Relaxed structures from a DFT study of Ti(HI)(NH) adsorbed on N/Ti-terminated TiN(100)

They can include metastable forms and reference structures, such as a clean host or a free molecule. Learned potentials proposed many of the starting structures, and made any amorphous part.

A slab (H2IN49Ti49, net moment 1.1 μB), relaxed in rev-vdW-DF2 with the first 48 atoms held:
101
Lattice="10.7848 0 0 -4.148 9.9552 0 0 0 25" pbc="T T F"
N 0.01 0 6
Ti 2.084 0.415 6
N 4.158 0.83 6
Ti 6.232 1.244 6
N 8.306 1.659 6
Ti -0.405 2.074 6
N 1.669 2.489 6
Ti 3.743 2.904 6
N 5.817 3.318 6
Ti 7.891 3.733 6
N -0.82 4.148 6
Ti 1.254 4.563 6
N 3.328 4.978 6
Ti 5.402 5.392 6
N 7.476 5.807 6
Ti -1.234 6.222 6
N 0.84 6.637 6
Ti 2.914 7.052 6
N 4.988 7.466 6
Ti 7.062 7.881 6
N -1.649 8.296 6
Ti 0.425 8.711 6
N 2.499 9.126 6
Ti 4.573 9.54 6
Ti 0.01 0 8.115
N 2.084 0.415 8.115
Ti 4.158 0.83 8.115
N 6.232 1.244 8.115
Ti 8.306 1.659 8.115
N -0.405 2.074 8.115
Ti 1.669 2.489 8.115
N 3.743 2.904 8.115
Ti 5.817 3.318 8.115
N 7.891 3.733 8.115
Ti -0.82 4.148 8.115
N 1.254 4.563 8.115
Ti 3.328 4.978 8.115
N 5.402 5.392 8.115
Ti 7.476 5.807 8.115
N -1.234 6.222 8.115
Ti 0.84 6.637 8.115
N 2.914 7.052 8.115
Ti 4.988 7.466 8.115
N 7.062 7.881 8.115
Ti -1.649 8.296 8.115
N 0.425 8.711 8.115
Ti 2.499 9.126 8.115
N 4.573 9.54 8.115
Ti 2.094 0.425 10.225
Ti 6.216 1.259 10.225
N 8.304 1.657 10.239
Ti -0.4 2.073 10.218
Ti 7.881 3.727 10.216
N -0.818 4.15 10.241
Ti 1.283 4.554 10.22
Ti 5.38 5.373 10.217
N 7.475 5.807 10.239
Ti -1.227 6.225 10.21
N 0.842 6.634 10.24
Ti 2.918 7.015 10.228
N 4.988 7.465 10.241
Ti 7.064 7.883 10.213
N -1.648 8.296 10.239
Ti 0.423 8.719 10.216
N 2.501 9.119 10.243
Ti 4.57 9.543 10.21
N -4.139 9.954 10.24
N 4.158 0.838 10.253
N 1.669 2.489 10.253
Ti 3.74 2.921 10.334
N 5.815 3.318 10.253
N 3.328 4.977 10.267
Ti 8.312 1.644 12.232
Ti -0.835 4.159 12.227
Ti 7.487 5.827 12.226
Ti 0.824 6.639 12.229
Ti 5.002 7.468 12.23
Ti -1.659 8.291 12.234
Ti 2.514 9.119 12.231
Ti 6.642 9.937 12.232
Ti 4.177 0.749 12.291
Ti 1.582 2.464 12.289
Ti 5.903 3.334 12.288
N 1.219 4.568 12.332
N 5.433 5.413 12.332
N 2.067 0.397 12.37
N 6.252 1.233 12.37
N -0.416 2.07 12.389
N 3.744 2.891 12.415
N 7.899 3.736 12.388
N -1.234 6.221 12.378
N 2.912 7.067 12.389
N 7.062 7.879 12.383
N 0.427 8.697 12.383
N 4.574 9.537 12.378
Ti 3.312 5.044 12.466
Ti 3.72 2.959 14.34
N 3.377 4.751 14.488
H 3.238 5.529 15.137
I 4.188 0.581 15.633
H 4.113 0.83 17.474

A slab (H2IN49Ti49), relaxed in rev-vdW-DF2 with the first 48 atoms held:
101
Lattice="10.7848 0 0 -4.148 9.9552 0 0 0 25" pbc="T T F"
N 0.01 0 6
Ti 2.084 0.415 6
N 4.158 0.83 6
Ti 6.232 1.244 6
N 8.306 1.659 6
Ti -0.405 2.074 6
N 1.669 2.489 6
Ti 3.743 2.904 6
N 5.817 3.318 6
Ti 7.891 3.733 6
N -0.82 4.148 6
Ti 1.254 4.563 6
N 3.328 4.978 6
Ti 5.402 5.392 6
N 7.476 5.807 6
Ti -1.234 6.222 6
N 0.84 6.637 6
Ti 2.914 7.052 6
N 4.988 7.466 6
Ti 7.062 7.881 6
N -1.649 8.296 6
Ti 0.425 8.711 6
N 2.499 9.126 6
Ti 4.573 9.54 6
Ti 0.01 0 8.115
N 2.084 0.415 8.115
Ti 4.158 0.83 8.115
N 6.232 1.244 8.115
Ti 8.306 1.659 8.115
N -0.405 2.074 8.115
Ti 1.669 2.489 8.115
N 3.743 2.904 8.115
Ti 5.817 3.318 8.115
N 7.891 3.733 8.115
Ti -0.82 4.148 8.115
N 1.254 4.563 8.115
Ti 3.328 4.978 8.115
N 5.402 5.392 8.115
Ti 7.476 5.807 8.115
N -1.234 6.222 8.115
Ti 0.84 6.637 8.115
N 2.914 7.052 8.115
Ti 4.988 7.466 8.115
N 7.062 7.881 8.115
Ti -1.649 8.296 8.115
N 0.425 8.711 8.115
Ti 2.499 9.126 8.115
N 4.573 9.54 8.115
Ti 2.082 0.418 10.221
Ti 6.225 1.273 10.226
N 8.306 1.659 10.24
Ti -0.404 2.07 10.219
Ti 7.877 3.724 10.219
N -0.818 4.149 10.242
Ti 1.283 4.559 10.22
Ti 5.385 5.366 10.22
N 7.476 5.807 10.241
Ti -1.226 6.227 10.211
N 0.843 6.633 10.24
Ti 2.917 7.008 10.23
N 4.988 7.465 10.241
Ti 7.066 7.886 10.212
N -1.649 8.296 10.236
Ti 0.422 8.708 10.211
N 2.501 9.121 10.242
Ti 4.574 9.551 10.21
N -4.14 9.954 10.238
N 4.158 0.837 10.25
N 1.671 2.49 10.26
Ti 3.745 2.933 10.341
N 5.813 3.321 10.254
N 3.328 4.979 10.26
Ti 4.168 0.755 12.248
Ti 8.314 1.647 12.236
Ti -0.832 4.159 12.228
Ti 7.488 5.828 12.228
Ti 0.827 6.639 12.231
Ti 5 7.47 12.227
Ti -1.66 8.291 12.23
Ti 2.512 9.12 12.226
Ti 6.642 9.937 12.234
Ti 1.589 2.459 12.285
Ti 5.902 3.337 12.318
N 1.22 4.564 12.334
N 5.435 5.423 12.327
N 2.074 0.396 12.38
N 6.243 1.222 12.357
N -0.412 2.07 12.392
N 3.749 2.897 12.449
N 7.902 3.738 12.394
Ti 3.31 5.039 12.436
N -1.233 6.221 12.38
N 2.91 7.076 12.383
N 7.062 7.879 12.383
N 0.423 8.707 12.383
N 4.573 9.537 12.379
Ti 3.848 3.056 14.381
N 3.372 4.803 14.471
H 3.411 5.573 15.144
I 6.079 2.351 15.73
H 5.904 1.649 17.393

A slab (H2IN49Ti49), relaxed in rev-vdW-DF2 with the first 48 atoms held:
101
Lattice="10.7848 0 0 -4.148 9.9552 0 0 0 25" pbc="T T F"
N 0.01 0 6
Ti 2.084 0.415 6
N 4.158 0.83 6
Ti 6.232 1.244 6
N 8.306 1.659 6
Ti -0.405 2.074 6
N 1.669 2.489 6
Ti 3.743 2.904 6
N 5.817 3.318 6
Ti 7.891 3.733 6
N -0.82 4.148 6
Ti 1.254 4.563 6
N 3.328 4.978 6
Ti 5.402 5.392 6
N 7.476 5.807 6
Ti -1.234 6.222 6
N 0.84 6.637 6
Ti 2.914 7.052 6
N 4.988 7.466 6
Ti 7.062 7.881 6
N -1.649 8.296 6
Ti 0.425 8.711 6
N 2.499 9.126 6
Ti 4.573 9.54 6
Ti 0.01 0 8.115
N 2.084 0.415 8.115
Ti 4.158 0.83 8.115
N 6.232 1.244 8.115
Ti 8.306 1.659 8.115
N -0.405 2.074 8.115
Ti 1.669 2.489 8.115
N 3.743 2.904 8.115
Ti 5.817 3.318 8.115
N 7.891 3.733 8.115
Ti -0.82 4.148 8.115
N 1.254 4.563 8.115
Ti 3.328 4.978 8.115
N 5.402 5.392 8.115
Ti 7.476 5.807 8.115
N -1.234 6.222 8.115
Ti 0.84 6.637 8.115
N 2.914 7.052 8.115
Ti 4.988 7.466 8.115
N 7.062 7.881 8.115
Ti -1.649 8.296 8.115
N 0.425 8.711 8.115
Ti 2.499 9.126 8.115
N 4.573 9.54 8.115
Ti 2.082 0.417 10.221
N 4.158 0.837 10.25
Ti 6.225 1.273 10.225
N 8.306 1.659 10.24
Ti -0.404 2.07 10.219
Ti 7.876 3.724 10.219
N -0.818 4.149 10.242
Ti 1.282 4.558 10.22
Ti 5.385 5.366 10.22
N 7.476 5.807 10.241
Ti -1.226 6.227 10.211
N 0.842 6.633 10.24
Ti 2.917 7.008 10.23
N 4.988 7.465 10.241
Ti 7.066 7.885 10.212
N -1.649 8.295 10.236
Ti 0.422 8.708 10.211
N 2.501 9.121 10.242
Ti 4.574 9.551 10.21
N -4.14 9.954 10.238
N 1.671 2.489 10.26
Ti 3.745 2.933 10.341
N 5.813 3.32 10.255
N 3.328 4.979 10.26
Ti 4.169 0.754 12.247
Ti 8.314 1.646 12.236
Ti -0.833 4.159 12.228
Ti 7.488 5.827 12.228
Ti 0.826 6.638 12.231
Ti 5 7.47 12.227
Ti -1.66 8.291 12.229
Ti 2.512 9.12 12.226
Ti 6.642 9.937 12.234
Ti 1.589 2.459 12.285
Ti 5.901 3.336 12.318
N 1.22 4.565 12.334
N 5.434 5.422 12.327
N 2.074 0.396 12.38
N 6.243 1.222 12.356
N -0.412 2.07 12.392
N 3.748 2.897 12.449
N 7.901 3.737 12.394
Ti 3.31 5.039 12.436
N -1.234 6.22 12.38
N 2.91 7.076 12.383
N 7.062 7.879 12.383
N 0.423 8.707 12.383
N 4.573 9.537 12.379
Ti 3.838 3.054 14.38
N 3.374 4.804 14.472
H 3.417 5.577 15.141
I 6.048 2.292 15.732
H 5.844 1.563 17.378

A slab (H2IN49Ti49), relaxed in rev-vdW-DF2 with the first 48 atoms held:
101
Lattice="10.7848 0 0 -4.148 9.9552 0 0 0 25" pbc="T T F"
N 0.01 0 6
Ti 2.084 0.415 6
N 4.158 0.83 6
Ti 6.232 1.244 6
N 8.306 1.659 6
Ti -0.405 2.074 6
N 1.669 2.489 6
Ti 3.743 2.904 6
N 5.817 3.318 6
Ti 7.891 3.733 6
N -0.82 4.148 6
Ti 1.254 4.563 6
N 3.328 4.978 6
Ti 5.402 5.392 6
N 7.476 5.807 6
Ti -1.234 6.222 6
N 0.84 6.637 6
Ti 2.914 7.052 6
N 4.988 7.466 6
Ti 7.062 7.881 6
N -1.649 8.296 6
Ti 0.425 8.711 6
N 2.499 9.126 6
Ti 4.573 9.54 6
Ti 0.01 0 8.115
N 2.084 0.415 8.115
Ti 4.158 0.83 8.115
N 6.232 1.244 8.115
Ti 8.306 1.659 8.115
N -0.405 2.074 8.115
Ti 1.669 2.489 8.115
N 3.743 2.904 8.115
Ti 5.817 3.318 8.115
N 7.891 3.733 8.115
Ti -0.82 4.148 8.115
N 1.254 4.563 8.115
Ti 3.328 4.978 8.115
N 5.402 5.392 8.115
Ti 7.476 5.807 8.115
N -1.234 6.222 8.115
Ti 0.84 6.637 8.115
N 2.914 7.052 8.115
Ti 4.988 7.466 8.115
N 7.062 7.881 8.115
Ti -1.649 8.296 8.115
N 0.425 8.711 8.115
Ti 2.499 9.126 8.115
N 4.573 9.54 8.115
N 0.01 -0.001 10.24
Ti 2.085 0.41 10.219
Ti -0.419 2.065 10.219
N 1.671 2.49 10.242
Ti 3.772 2.899 10.22
Ti 7.873 3.707 10.22
N -0.82 4.148 10.241
Ti 1.263 4.568 10.211
N 3.332 4.974 10.24
Ti 5.406 5.349 10.23
N 7.477 5.806 10.241
Ti -1.23 6.226 10.212
N 0.84 6.636 10.236
Ti 2.911 7.049 10.211
N 4.99 7.462 10.242
Ti 7.063 7.891 10.21
N -1.651 8.294 10.238
Ti 0.423 8.713 10.221
Ti 4.566 9.569 10.226
N 4.16 0.83 10.26
Ti 6.234 1.274 10.341
N 8.302 1.661 10.254
N 5.817 3.32 10.26
N 2.499 9.133 10.25
Ti 1.657 2.5 12.228
Ti -0.808 4.168 12.228
Ti 3.316 4.979 12.231
Ti 7.489 5.81 12.227
Ti 0.829 6.631 12.229
Ti 5.001 7.461 12.226
Ti -1.654 8.278 12.234
Ti 2.509 9.051 12.248
Ti -4.13 9.943 12.236
Ti 4.078 0.8 12.285
Ti 8.391 1.678 12.318
N 3.709 2.905 12.334
N 7.924 3.763 12.327
N 2.077 0.41 12.392
N 6.238 1.238 12.45
N -0.394 2.079 12.394
Ti 5.799 3.379 12.437
N 1.256 4.561 12.38
N 5.399 5.417 12.383
N -1.234 6.22 12.383
N 2.912 7.048 12.383
N 7.062 7.878 12.379
N 0.415 8.692 12.38
N 4.584 9.518 12.357
Ti 6.339 1.396 14.381
N 5.862 3.143 14.471
H 5.902 3.913 15.145
I 8.573 0.702 15.732
H 8.402 0.005 17.396
